Relaxed surfaces of AlSiSe3 (R-3)

Miller indices refer to the conventional cell with roughly a = 6.3 Å, c = 20.7 Å. A slab's termination, or an adsorbate's site, needn't be the most stable one. Unless it was free, the lattice is the bulk crystal's, which may come from another functional.

A (0001) slab (4 Al, 12 Se and 4 Si atoms), relaxed in r2SCAN:
20
Lattice="6.2987 0 0 -3.1494 5.4549 0 0 0 24.0746" pbc="T T F"
Se 2.225 0.001 6.964
Se 5.185 1.926 6.964
Se 2.038 3.527 6.964
Si 0 0 7.488
Al 3.149 1.818 8.595
Al 0 3.637 8.592
Si 0 0 9.725
Se 1.113 1.932 10.23
Se -2.033 3.525 10.23
Se 0.92 5.453 10.23
Se 2.033 0.111 13.845
Se 5.186 1.705 13.845
Se 2.229 3.639 13.845
Si 0 3.637 14.35
Al 0 0 15.483
Al 3.149 1.818 15.48
Si 0 3.637 16.587
Se 4.261 0.109 17.11
Se 1.113 1.71 17.11
Se 4.074 3.635 17.11
